Relaxed structures from a DFT study of N2O adsorbed on bare cubic TaN(100), distorted

They can include metastable forms and reference structures, such as a clean host or a free molecule. Learned potentials proposed many of the starting structures, and made any amorphous part.

A slab (N50OTa48), relaxed in r2SCAN+rVV10 with the first 32 atoms held:
99
Lattice="12.4087 0 0 0 12.4087 0 0 0 22" pbc="T T F"
N 0 0 5
N 3.102 0 5
N 6.204 0 5
N 9.306 0 5
Ta 1.551 1.551 5
Ta 4.653 1.551 5
Ta 7.755 1.551 5
Ta 10.858 1.551 5
N 0 3.102 5
N 3.102 3.102 5
N 6.204 3.102 5
N 9.306 3.102 5
Ta 1.551 4.653 5
Ta 4.653 4.653 5
Ta 7.755 4.653 5
Ta 10.858 4.653 5
N 0 6.204 5
N 3.102 6.204 5
N 6.204 6.204 5
N 9.306 6.204 5
Ta 1.551 7.755 5
Ta 4.653 7.755 5
Ta 7.755 7.755 5
Ta 10.858 7.755 5
N 0 9.306 5
N 3.102 9.306 5
N 6.204 9.306 5
N 9.306 9.306 5
Ta 1.551 10.858 5
Ta 4.653 10.858 5
Ta 7.755 10.858 5
Ta 10.858 10.858 5
N 4.58 1.365 7.104
N 10.801 1.384 7.136
N 1.607 1.744 7.115
N 7.775 1.736 7.142
Ta 9.43 3.148 7.134
N 1.576 4.465 7.103
N 7.755 4.527 7.15
N 10.888 4.83 7.105
N 4.693 4.858 7.061
Ta 6.431 6.223 7.066
Ta 9.161 6.221 7.101
N 4.648 7.558 7.063
N 10.897 7.582 7.121
N 1.604 7.931 7.103
Ta 9.418 9.255 7.149
N 1.592 10.67 7.106
N 7.765 10.676 7.149
N 4.599 11.049 7.104
N 10.806 11.014 7.13
Ta 9.123 12.405 7.115
Ta 0.115 0.004 7.169
Ta 2.874 0 7.155
Ta 6.291 0.007 7.218
Ta 3.296 3.127 7.2
Ta 6.075 3.114 7.203
Ta 12.31 3.088 7.212
Ta 0.177 6.206 7.188
Ta 2.922 6.192 7.16
Ta 3.301 9.299 7.189
Ta 6.07 9.297 7.224
Ta 12.312 9.311 7.218
N 7.76 7.906 7.285
Ta 4.751 1.509 9.212
Ta 7.625 1.503 9.24
Ta 1.443 1.629 9.23
Ta 10.976 1.639 9.232
Ta 10.989 4.529 9.211
Ta 1.45 4.559 9.219
Ta 4.613 4.553 9.16
N 6.189 6.21 9.23
N 9.405 6.177 9.211
Ta 1.449 7.836 9.217
Ta 4.693 7.879 9.164
Ta 10.993 7.851 9.221
Ta 10.986 10.75 9.237
Ta 1.443 10.761 9.227
Ta 4.747 10.952 9.218
Ta 7.618 11.02 9.254
N 3.066 0.011 9.363
N 9.287 0.023 9.356
N 9.299 3.144 9.39
N 3.105 6.206 9.356
N 9.304 9.28 9.43
N 3.114 3.055 9.498
N 6.262 3.188 9.516
N 0.009 6.195 9.517
N 3.13 9.354 9.47
N 6.247 9.356 9.521
N 12.376 12.399 9.54
Ta 7.742 7.738 9.699
Ta 7.761 4.858 9.798
N 6.164 0.039 9.886
N 0.013 3.088 9.912
N 0.013 9.302 9.921
N 8.017 6.579 11.369
O 6.96 7.598 11.5
N 7.728 5.263 11.642

A slab (N50OTa48), relaxed in r2SCAN+rVV10 with the first 32 atoms held:
99
Lattice="12.4087 0 0 0 12.4087 0 0 0 22" pbc="T T F"
N 0 0 5
N 3.102 0 5
N 6.204 0 5
N 9.306 0 5
Ta 1.551 1.551 5
Ta 4.653 1.551 5
Ta 7.755 1.551 5
Ta 10.858 1.551 5
N 0 3.102 5
N 3.102 3.102 5
N 6.204 3.102 5
N 9.306 3.102 5
Ta 1.551 4.653 5
Ta 4.653 4.653 5
Ta 7.755 4.653 5
Ta 10.858 4.653 5
N 0 6.204 5
N 3.102 6.204 5
N 6.204 6.204 5
N 9.306 6.204 5
Ta 1.551 7.755 5
Ta 4.653 7.755 5
Ta 7.755 7.755 5
Ta 10.858 7.755 5
N 0 9.306 5
N 3.102 9.306 5
N 6.204 9.306 5
N 9.306 9.306 5
Ta 1.551 10.858 5
Ta 4.653 10.858 5
Ta 7.755 10.858 5
Ta 10.858 10.858 5
Ta 2.889 0.009 7.146
N 4.589 1.374 7.11
N 10.84 1.384 7.129
N 7.798 1.688 7.138
N 1.56 1.76 7.091
Ta 3.296 3.124 7.117
Ta 9.455 3.118 7.123
N 7.746 4.455 7.145
N 4.655 4.832 7.14
N 10.858 4.846 7.112
Ta 0.151 6.229 7.149
Ta 2.891 6.179 7.124
Ta 9.134 6.181 7.117
N 4.64 7.543 7.091
N 10.799 7.613 7.124
N 1.62 7.934 7.099
N 7.776 7.924 7.129
Ta 9.441 9.358 7.126
N 1.604 10.674 7.111
N 7.722 10.678 7.146
N 4.601 11.038 7.104
Ta 9.175 12.35 7.112
Ta 0.144 0.008 7.22
Ta 6.056 3.081 7.214
N 1.543 4.49 7.218
Ta 3.322 9.293 7.15
Ta 6.055 9.293 7.209
Ta 12.335 9.312 7.228
N 10.892 11.031 7.157
Ta 6.279 12.4 7.226
Ta 12.303 3.139 7.288
Ta 6.306 6.177 7.271
Ta 7.636 1.439 9.243
Ta 1.493 1.486 9.192
Ta 4.792 1.455 9.218
Ta 10.955 1.625 9.222
N 3.147 2.995 9.234
Ta 10.941 4.525 9.221
Ta 7.641 4.748 9.238
N 3.068 6.291 9.242
Ta 7.659 7.666 9.222
Ta 4.733 7.774 9.197
Ta 1.414 7.86 9.205
Ta 10.975 7.883 9.225
Ta 1.43 10.77 9.235
Ta 4.772 10.939 9.23
Ta 7.634 10.968 9.249
Ta 4.732 4.635 9.337
Ta 10.98 10.747 9.26
N 9.308 -0.001 9.359
N 9.3 3.087 9.372
N 9.295 6.204 9.353
N 12.37 6.205 9.426
N 3.129 9.321 9.382
N 9.304 9.304 9.362
N 3.075 12.379 9.39
Ta 1.518 4.635 9.523
N 6.244 3.076 9.571
N 6.25 9.319 9.577
N 12.363 12.388 9.6
N 0.071 3.062 9.688
N 6.149 6.236 9.716
N 6.2 12.398 9.943
N 0.003 9.306 9.956
N 2.691 4.649 11.162
O 4.016 4.634 11.389
N 1.739 5.086 11.773

A slab (N50OTa48), relaxed in r2SCAN+rVV10 with the first 32 atoms held:
99
Lattice="12.4087 0 0 0 12.4087 0 0 0 22" pbc="T T F"
N 0 0 5
N 3.102 0 5
N 6.204 0 5
N 9.306 0 5
Ta 1.551 1.551 5
Ta 4.653 1.551 5
Ta 7.755 1.551 5
Ta 10.858 1.551 5
N 0 3.102 5
N 3.102 3.102 5
N 6.204 3.102 5
N 9.306 3.102 5
Ta 1.551 4.653 5
Ta 4.653 4.653 5
Ta 7.755 4.653 5
Ta 10.858 4.653 5
N 0 6.204 5
N 3.102 6.204 5
N 6.204 6.204 5
N 9.306 6.204 5
Ta 1.551 7.755 5
Ta 4.653 7.755 5
Ta 7.755 7.755 5
Ta 10.858 7.755 5
N 0 9.306 5
N 3.102 9.306 5
N 6.204 9.306 5
N 9.306 9.306 5
Ta 1.551 10.858 5
Ta 4.653 10.858 5
Ta 7.755 10.858 5
Ta 10.858 10.858 5
Ta 2.889 0.013 7.149
N 4.616 1.371 7.103
N 10.827 1.386 7.134
N 7.756 1.71 7.123
N 1.575 1.756 7.114
Ta 3.305 3.114 7.149
Ta 9.447 3.137 7.106
N 1.571 4.455 7.115
N 10.87 4.823 7.125
N 4.63 4.854 7.109
Ta 2.893 6.194 7.138
Ta 9.145 6.18 7.098
N 4.621 7.559 7.101
N 10.848 7.598 7.128
N 1.587 7.935 7.116
N 7.778 7.931 7.12
Ta 3.309 9.303 7.146
Ta 9.466 9.331 7.116
N 1.597 10.676 7.107
N 7.753 10.673 7.144
N 4.599 11.046 7.109
N 10.86 11.045 7.141
Ta 9.145 12.389 7.113
Ta 0.14 0.006 7.2
Ta 6.069 3.125 7.228
N 7.739 4.495 7.206
Ta 0.129 6.188 7.235
Ta 6.059 9.306 7.205
Ta 12.32 9.314 7.228
Ta 6.289 12.396 7.228
Ta 12.282 3.112 7.27
Ta 6.335 6.196 7.254
Ta 7.634 1.411 9.227
Ta 4.768 1.465 9.214
Ta 1.466 1.591 9.212
Ta 10.975 1.653 9.22
Ta 4.735 4.596 9.216
Ta 1.441 4.701 9.219
N 9.351 6.279 9.233
Ta 7.652 7.633 9.209
Ta 4.742 7.721 9.201
Ta 1.437 7.838 9.224
Ta 10.984 7.892 9.231
Ta 1.445 10.823 9.22
Ta 10.973 10.78 9.234
Ta 4.761 10.892 9.221
Ta 7.639 10.931 9.239
N 9.286 3.011 9.25
N 9.314 9.322 9.35
N 9.3 12.387 9.349
N 3.13 3.089 9.38
Ta 10.879 4.598 9.353
N 3.061 6.216 9.368
N 3.134 9.309 9.378
N 3.072 12.406 9.38
Ta 7.741 4.695 9.508
N 12.383 0.016 9.582
N 6.243 3.074 9.559
N 12.364 6.242 9.573
N 6.238 9.286 9.577
N 0.064 3.127 9.716
N 6.128 6.167 9.692
N 0.037 9.342 9.868
N 6.169 12.375 9.87
N 8.604 4.678 11.292
N 9.89 4.619 11.352
O 10.527 4.579 12.423

A slab (N50OTa48), relaxed in r2SCAN+rVV10 with the first 32 atoms held:
99
Lattice="12.4087 0 0 0 12.4087 0 0 0 22" pbc="T T F"
N 0 0 5
N 3.102 0 5
N 6.204 0 5
N 9.306 0 5
Ta 1.551 1.551 5
Ta 4.653 1.551 5
Ta 7.755 1.551 5
Ta 10.858 1.551 5
N 0 3.102 5
N 3.102 3.102 5
N 6.204 3.102 5
N 9.306 3.102 5
Ta 1.551 4.653 5
Ta 4.653 4.653 5
Ta 7.755 4.653 5
Ta 10.858 4.653 5
N 0 6.204 5
N 3.102 6.204 5
N 6.204 6.204 5
N 9.306 6.204 5
Ta 1.551 7.755 5
Ta 4.653 7.755 5
Ta 7.755 7.755 5
Ta 10.858 7.755 5
N 0 9.306 5
N 3.102 9.306 5
N 6.204 9.306 5
N 9.306 9.306 5
Ta 1.551 10.858 5
Ta 4.653 10.858 5
Ta 7.755 10.858 5
Ta 10.858 10.858 5
Ta 9.194 0.045 7.119
N 4.622 1.359 7.098
N 7.749 1.733 7.111
N 1.522 1.759 7.074
N 1.566 4.448 7.077
N 7.736 4.482 7.141
N 4.603 4.816 7.114
N 10.851 4.848 7.054
Ta 9.15 6.192 7.139
N 4.602 7.573 7.102
N 10.847 7.57 7.15
N 1.621 7.943 7.116
N 7.77 7.929 7.148
Ta 9.472 9.293 7.113
N 1.611 10.67 7.093
N 7.803 10.696 7.139
N 10.847 11.025 7.128
N 4.605 11.06 7.114
Ta 0.141 0.009 7.196
Ta 2.9 0.021 7.176
N 10.865 1.42 7.181
Ta 3.291 3.085 7.157
Ta 6.046 3.099 7.194
Ta 9.467 3.119 7.159
Ta 12.208 3.112 7.171
Ta 0.141 6.203 7.224
Ta 2.9 6.188 7.17
Ta 6.29 6.205 7.221
Ta 3.324 9.312 7.159
Ta 6.074 9.311 7.18
Ta 12.324 9.295 7.218
Ta 6.302 12.403 7.216
Ta 7.641 1.449 9.214
Ta 1.521 1.477 9.169
Ta 4.75 1.494 9.214
Ta 1.494 4.729 9.171
Ta 4.76 4.742 9.225
Ta 7.6 4.772 9.242
Ta 7.623 7.649 9.248
Ta 4.759 7.677 9.223
Ta 1.435 7.836 9.229
Ta 10.985 10.747 9.226
Ta 1.446 10.776 9.204
Ta 4.753 10.95 9.224
Ta 7.62 10.958 9.232
N 9.234 3.049 9.309
Ta 10.889 4.577 9.275
Ta 10.979 7.875 9.251
N 9.312 9.314 9.349
N 0.061 3.033 9.401
N 3.127 3.111 9.356
N 3.064 6.233 9.434
N 9.275 6.237 9.364
N 3.142 9.312 9.367
N 9.299 12.407 9.353
N 12.366 0.013 9.477
N 6.209 3.106 9.539
N 12.378 6.246 9.545
N 6.226 9.316 9.541
N 3.076 12.378 9.453
Ta 10.832 1.583 9.843
N 6.177 0.011 9.882
N 6.179 6.216 9.936
N 0.028 9.313 9.907
N 10.839 4.557 11.405
O 10.769 1.591 11.562
N 10.79 4.626 12.512

A slab (N50OTa48), relaxed in r2SCAN+rVV10 with the first 32 atoms held:
99
Lattice="12.4087 0 0 0 12.4087 0 0 0 22" pbc="T T F"
N 0 0 5
N 3.102 0 5
N 6.204 0 5
N 9.306 0 5
Ta 1.551 1.551 5
Ta 4.653 1.551 5
Ta 7.755 1.551 5
Ta 10.858 1.551 5
N 0 3.102 5
N 3.102 3.102 5
N 6.204 3.102 5
N 9.306 3.102 5
Ta 1.551 4.653 5
Ta 4.653 4.653 5
Ta 7.755 4.653 5
Ta 10.858 4.653 5
N 0 6.204 5
N 3.102 6.204 5
N 6.204 6.204 5
N 9.306 6.204 5
Ta 1.551 7.755 5
Ta 4.653 7.755 5
Ta 7.755 7.755 5
Ta 10.858 7.755 5
N 0 9.306 5
N 3.102 9.306 5
N 6.204 9.306 5
N 9.306 9.306 5
Ta 1.551 10.858 5
Ta 4.653 10.858 5
Ta 7.755 10.858 5
Ta 10.858 10.858 5
N 4.668 4.861 7.049
N 4.621 1.362 7.099
N 10.782 1.417 7.144
N 1.627 1.736 7.125
N 7.77 1.743 7.103
Ta 9.408 3.186 7.109
N 1.586 4.464 7.098
N 10.893 4.832 7.128
Ta 6.358 6.229 7.132
Ta 9.161 6.171 7.135
N 4.6 7.577 7.112
N 10.868 7.57 7.139
N 1.61 7.935 7.112
N 7.84 7.923 7.095
Ta 3.304 9.328 7.136
Ta 9.495 9.311 7.147
N 1.58 10.693 7.093
N 7.791 10.684 7.124
N 10.845 11.059 7.126
Ta 9.121 12.405 7.128
Ta 0.127 0.03 7.171
Ta 6.323 -0.001 7.234
Ta 3.3 3.132 7.23
Ta 6.05 3.132 7.229
Ta 12.327 3.091 7.218
N 7.711 4.541 7.185
Ta 0.17 6.203 7.201
Ta 2.911 6.188 7.174
Ta 6.129 9.31 7.209
Ta 12.324 9.306 7.208
N 4.65 11.052 7.153
Ta 2.907 12.403 7.156
Ta 7.665 1.432 9.194
Ta 4.726 1.535 9.19
Ta 1.439 1.65 9.233
Ta 11.004 1.664 9.237
Ta 11.001 4.548 9.226
Ta 1.45 4.585 9.224
Ta 1.435 7.842 9.225
Ta 7.644 7.848 9.193
Ta 4.766 7.88 9.212
Ta 10.987 7.876 9.236
Ta 1.438 10.794 9.212
Ta 7.654 10.806 9.244
Ta 10.964 10.766 9.228
Ta 4.668 4.579 9.292
N 3.089 6.244 9.328
N 9.284 6.193 9.282
Ta 4.785 10.781 9.26
N 3.083 12.403 9.334
N 9.323 3.11 9.351
N 6.229 6.194 9.371
N 3.127 9.322 9.416
N 9.322 9.311 9.438
N 9.294 12.397 9.353
N 12.378 0.011 9.538
N 3.076 3.042 9.462
N 6.302 3.087 9.465
N 12.383 6.216 9.54
N 6.17 12.381 9.691
Ta 7.803 4.652 9.838
N 0.023 3.114 9.945
N 0.015 9.326 9.899
N 6.222 9.302 9.921
N 4.635 4.503 11.409
O 7.858 4.7 11.557
N 4.598 4.502 12.52

A slab (N50OTa48), relaxed in r2SCAN+rVV10 with the first 32 atoms held:
99
Lattice="12.4087 0 0 0 12.4087 0 0 0 22" pbc="T T F"
N 0 0 5
N 3.102 0 5
N 6.204 0 5
N 9.306 0 5
Ta 1.551 1.551 5
Ta 4.653 1.551 5
Ta 7.755 1.551 5
Ta 10.858 1.551 5
N 0 3.102 5
N 3.102 3.102 5
N 6.204 3.102 5
N 9.306 3.102 5
Ta 1.551 4.653 5
Ta 4.653 4.653 5
Ta 7.755 4.653 5
Ta 10.858 4.653 5
N 0 6.204 5
N 3.102 6.204 5
N 6.204 6.204 5
N 9.306 6.204 5
Ta 1.551 7.755 5
Ta 4.653 7.755 5
Ta 7.755 7.755 5
Ta 10.858 7.755 5
N 0 9.306 5
N 3.102 9.306 5
N 6.204 9.306 5
N 9.306 9.306 5
Ta 1.551 10.858 5
Ta 4.653 10.858 5
Ta 7.755 10.858 5
Ta 10.858 10.858 5
N 4.601 1.386 7.106
N 10.819 1.353 7.082
N 1.576 1.75 7.063
Ta 9.466 3.12 7.128
N 1.524 4.44 7.07
N 7.747 4.473 7.117
N 4.636 4.841 7.108
Ta 9.211 6.152 7.122
N 4.606 7.548 7.112
N 10.854 7.595 7.124
N 1.618 7.941 7.097
N 7.806 7.906 7.137
Ta 9.468 9.318 7.108
N 1.618 10.678 7.108
N 7.754 10.668 7.138
N 4.61 11.037 7.103
Ta 9.135 12.383 7.124
Ta 0.157 0 7.231
Ta 2.889 0.026 7.204
Ta 6.29 0.002 7.22
N 7.767 1.717 7.15
Ta 3.293 3.115 7.163
Ta 6.051 3.1 7.195
Ta 12.236 3.087 7.166
N 10.889 4.788 7.184
Ta 0.147 6.194 7.195
Ta 2.908 6.18 7.182
Ta 6.303 6.206 7.226
Ta 3.331 9.298 7.16
Ta 6.067 9.292 7.172
Ta 12.329 9.319 7.221
N 10.853 11.035 7.157
Ta 7.617 1.426 9.246
Ta 4.784 1.467 9.223
Ta 10.934 1.631 9.161
Ta 4.756 4.707 9.221
Ta 1.526 4.755 9.171
Ta 7.654 4.758 9.217
Ta 4.753 7.664 9.223
Ta 7.627 7.655 9.229
Ta 1.445 7.851 9.207
Ta 10.986 7.868 9.225
Ta 1.422 10.779 9.23
Ta 4.771 10.937 9.225
Ta 7.63 10.959 9.237
Ta 1.49 1.518 9.285
N 3.146 3.119 9.342
N 9.297 3.125 9.314
Ta 10.971 10.744 9.252
N 0.015 3.194 9.404
N 9.311 6.208 9.362
N 3.139 9.307 9.361
N 9.307 9.303 9.35
N 3.106 12.356 9.398
N 9.287 12.4 9.367
N 6.233 3.102 9.54
N 3.083 6.244 9.459
N 12.366 6.204 9.486
N 6.232 9.29 9.541
N 12.323 12.371 9.536
Ta 10.835 4.622 9.865
N 6.185 6.192 9.874
N 0.018 9.305 9.921
N 6.189 12.396 9.935
N 1.528 1.477 11.404
O 10.776 4.578 11.584
N 1.58 1.473 12.516

A slab (N50OTa48), relaxed in rev-vdW-DF2 with the first 32 atoms held:
99
Lattice="12.4534 0 0 0 12.4534 0 0 0 22.0792" pbc="T T F"
N 0 0 5.018
N 3.113 0 5.018
N 6.226 0 5.018
N 9.339 0 5.018
Ta 1.557 1.557 5.018
Ta 4.67 1.557 5.018
Ta 7.783 1.557 5.018
Ta 10.897 1.557 5.018
N 0 3.113 5.018
N 3.113 3.113 5.018
N 6.226 3.113 5.018
N 9.339 3.113 5.018
Ta 1.557 4.67 5.018
Ta 4.67 4.67 5.018
Ta 7.783 4.67 5.018
Ta 10.897 4.67 5.018
N 0 6.226 5.018
N 3.113 6.226 5.018
N 6.226 6.226 5.018
N 9.339 6.226 5.018
Ta 1.557 7.783 5.018
Ta 4.67 7.783 5.018
Ta 7.783 7.783 5.018
Ta 10.897 7.783 5.018
N 0 9.339 5.018
N 3.113 9.339 5.018
N 6.226 9.339 5.018
N 9.339 9.339 5.018
Ta 1.557 10.897 5.018
Ta 4.67 10.897 5.018
Ta 7.783 10.897 5.018
Ta 10.897 10.897 5.018
N 7.822 4.473 7.137
N 10.889 4.841 7.143
N 4.656 4.851 7.125
N 4.685 7.6 7.119
N 10.887 7.604 7.135
N 7.791 10.726 7.14
N 4.663 11.078 7.137
Ta 2.959 0.004 7.184
Ta 9.185 0.001 7.176
N 4.661 1.386 7.158
N 10.897 1.371 7.162
N 1.574 1.732 7.161
N 7.796 1.734 7.157
Ta 3.279 3.109 7.187
Ta 9.516 3.098 7.163
Ta 12.338 3.113 7.242
N 1.578 4.504 7.166
Ta 2.958 6.234 7.187
Ta 6.414 6.214 7.183
Ta 9.151 6.222 7.18
N 7.779 7.924 7.199
N 1.568 7.965 7.152
Ta 3.278 9.345 7.183
Ta 6.102 9.329 7.21
Ta 9.475 9.317 7.17
Ta 12.324 9.342 7.237
N 1.575 10.711 7.156
N 10.865 11.058 7.15
Ta 0.112 12.445 7.239
Ta 6.347 0.006 7.26
Ta 6.115 3.122 7.257
Ta 0.124 6.228 7.254
Ta 4.698 4.601 9.227
Ta 10.995 4.606 9.246
Ta 4.68 7.844 9.213
Ta 10.966 7.8 9.239
Ta 4.712 10.933 9.241
Ta 7.705 10.979 9.249
Ta 1.493 1.482 9.277
Ta 4.745 1.549 9.27
Ta 7.724 1.484 9.271
Ta 10.999 1.545 9.264
Ta 1.483 4.709 9.274
Ta 1.485 7.729 9.265
Ta 1.496 10.926 9.269
Ta 11 10.9 9.259
N 9.391 3.056 9.366
Ta 7.72 4.733 9.385
N 6.177 6.321 9.392
N 9.347 6.262 9.381
N 9.345 9.337 9.388
N 3.123 3.095 9.454
N 3.106 6.217 9.474
N 6.248 9.341 9.493
N 3.107 9.357 9.463
N 3.107 12.449 9.504
N 9.354 12.445 9.465
N 6.254 3.081 9.579
N 0.037 9.332 9.645
N 6.194 0.001 9.731
N 0.05 3.092 9.657
N 12.42 6.218 9.688
N 12.445 12.433 9.753
Ta 7.789 7.808 9.886
N 8.265 4.455 11.622
O 7.834 7.813 11.616
N 7.221 4.931 11.665

A slab (N50OTa48), relaxed in vdW-DF2 with the first 32 atoms held:
99
Lattice="12.7711 0 0 0 12.7711 0 0 0 22.6424" pbc="T T F"
N 0 0 5.146
N 3.193 0 5.146
N 6.385 0 5.146
N 9.578 0 5.146
Ta 1.596 1.596 5.146
Ta 4.789 1.596 5.146
Ta 7.981 1.596 5.146
Ta 11.175 1.596 5.146
N 0 3.193 5.146
N 3.193 3.193 5.146
N 6.385 3.193 5.146
N 9.578 3.193 5.146
Ta 1.596 4.789 5.146
Ta 4.789 4.789 5.146
Ta 7.981 4.789 5.146
Ta 11.175 4.789 5.146
N 0 6.385 5.146
N 3.193 6.385 5.146
N 6.385 6.385 5.146
N 9.578 6.385 5.146
Ta 1.596 7.981 5.146
Ta 4.789 7.981 5.146
Ta 7.981 7.981 5.146
Ta 11.175 7.981 5.146
N 0 9.578 5.146
N 3.193 9.578 5.146
N 6.385 9.578 5.146
N 9.578 9.578 5.146
Ta 1.596 11.175 5.146
Ta 4.789 11.175 5.146
Ta 7.981 11.175 5.146
Ta 11.175 11.175 5.146
Ta 9.376 0.029 7.319
N 4.613 1.377 7.347
N 1.636 1.763 7.328
N 7.771 4.626 7.278
N 11.306 4.942 7.349
N 4.905 4.984 7.313
N 4.734 7.735 7.334
N 1.75 8.135 7.305
Ta 9.751 9.539 7.315
N 1.677 10.948 7.333
N 4.723 11.353 7.314
Ta 6.437 0.011 7.435
N 11.075 1.496 7.358
N 7.992 1.825 7.377
Ta 6.147 3.126 7.35
Ta 3.322 3.214 7.397
Ta 9.609 3.368 7.404
N 1.535 4.582 7.351
Ta 3.018 6.288 7.361
Ta 9.487 6.28 7.402
Ta 0.181 6.395 7.411
Ta 6.589 6.478 7.38
N 11.162 7.767 7.352
N 8.108 8.103 7.364
Ta 3.476 9.537 7.355
Ta 6.324 9.549 7.429
Ta 12.727 9.55 7.428
N 8.028 10.997 7.364
N 11.107 11.357 7.399
Ta 0.105 12.764 7.396
Ta 2.919 12.763 7.375
Ta 12.67 3.149 7.504
Ta 4.876 1.422 9.527
Ta 7.765 1.539 9.529
Ta 4.546 4.566 9.473
Ta 8.067 4.927 9.55
Ta 1.518 7.993 9.504
Ta 11.381 8.044 9.52
Ta 5.069 8.145 9.48
Ta 1.523 10.997 9.519
Ta 4.923 11.254 9.5
N 9.485 0.077 9.589
Ta 1.389 1.648 9.553
Ta 11.209 1.711 9.557
Ta 1.425 4.636 9.555
Ta 11.314 4.637 9.557
N 3.186 6.279 9.59
N 9.682 6.49 9.593
N 6.53 6.564 9.617
N 3.28 9.554 9.64
N 9.703 9.56 9.615
Ta 11.419 10.97 9.555
Ta 7.831 11.411 9.551
N 3.148 12.698 9.6
N 9.536 3.147 9.674
N 6.303 3.238 9.691
N 3.125 3.076 9.785
N 0.013 6.326 9.83
N 6.566 9.614 9.803
N 12.7 12.737 9.779
Ta 8.182 8.061 10.244
N 6.348 0.018 10.297
N 12.717 3.136 10.294
N 0.098 9.507 10.268
N 8.126 4.881 11.734
O 8.254 8.023 11.995
N 8.116 4.786 12.848

A slab (N50OTa48), relaxed in rev-vdW-DF2 with the first 32 atoms held:
99
Lattice="12.4534 0 0 0 12.4534 0 0 0 22.0792" pbc="T T F"
N 0 0 5.018
N 3.113 0 5.018
N 6.226 0 5.018
N 9.339 0 5.018
Ta 1.557 1.557 5.018
Ta 4.67 1.557 5.018
Ta 7.783 1.557 5.018
Ta 10.897 1.557 5.018
N 0 3.113 5.018
N 3.113 3.113 5.018
N 6.226 3.113 5.018
N 9.339 3.113 5.018
Ta 1.557 4.67 5.018
Ta 4.67 4.67 5.018
Ta 7.783 4.67 5.018
Ta 10.897 4.67 5.018
N 0 6.226 5.018
N 3.113 6.226 5.018
N 6.226 6.226 5.018
N 9.339 6.226 5.018
Ta 1.557 7.783 5.018
Ta 4.67 7.783 5.018
Ta 7.783 7.783 5.018
Ta 10.897 7.783 5.018
N 0 9.339 5.018
N 3.113 9.339 5.018
N 6.226 9.339 5.018
N 9.339 9.339 5.018
Ta 1.557 10.897 5.018
Ta 4.67 10.897 5.018
Ta 7.783 10.897 5.018
Ta 10.897 10.897 5.018
N 4.647 1.377 7.14
N 7.794 1.724 7.142
N 1.565 4.476 7.145
N 10.899 4.842 7.146
N 4.67 4.857 7.091
N 4.623 7.611 7.139
N 7.807 7.957 7.132
N 1.556 10.729 7.144
Ta 0.11 0.014 7.219
N 10.839 1.398 7.16
N 1.59 1.736 7.162
Ta 3.292 3.131 7.229
Ta 6.09 3.142 7.245
Ta 9.452 3.152 7.162
N 7.765 4.548 7.205
Ta 0.138 6.221 7.238
Ta 2.935 6.211 7.181
Ta 6.364 6.228 7.176
Ta 9.178 6.218 7.157
N 10.9 7.607 7.161
N 1.574 7.952 7.159
Ta 9.492 9.337 7.19
Ta 3.271 9.355 7.182
N 7.782 10.712 7.168
N 4.662 11.073 7.176
N 10.881 11.068 7.156
Ta 2.939 12.443 7.175
Ta 9.169 12.433 7.158
Ta 12.337 3.1 7.256
Ta 6.105 9.337 7.264
Ta 12.34 9.333 7.251
Ta 6.339 12.45 7.255
Ta 4.729 1.53 9.239
Ta 7.7 1.463 9.247
Ta 10.984 4.602 9.248
Ta 7.711 7.802 9.229
Ta 4.728 7.881 9.247
Ta 1.48 1.572 9.266
Ta 11 1.611 9.265
Ta 4.695 4.604 9.348
Ta 1.474 4.678 9.257
N 9.321 6.217 9.348
Ta 1.471 7.803 9.268
Ta 10.986 7.875 9.271
Ta 10.977 10.842 9.27
Ta 1.475 10.896 9.26
Ta 4.759 10.856 9.291
Ta 7.711 10.898 9.28
N 9.341 3.117 9.404
N 6.242 6.218 9.429
N 3.085 6.258 9.403
N 3.091 12.448 9.434
N 9.338 12.445 9.421
N 3.078 3.062 9.459
N 6.311 3.094 9.487
N 3.12 9.355 9.477
N 9.347 9.35 9.493
N 12.425 0.004 9.636
N 12.417 6.239 9.616
N 0.036 3.118 9.745
N 6.257 9.34 9.748
N 6.196 12.43 9.709
N 0.028 9.354 9.765
Ta 7.809 4.671 9.894
N 4.628 4.526 11.456
O 7.858 4.707 11.625
N 4.559 4.51 12.576
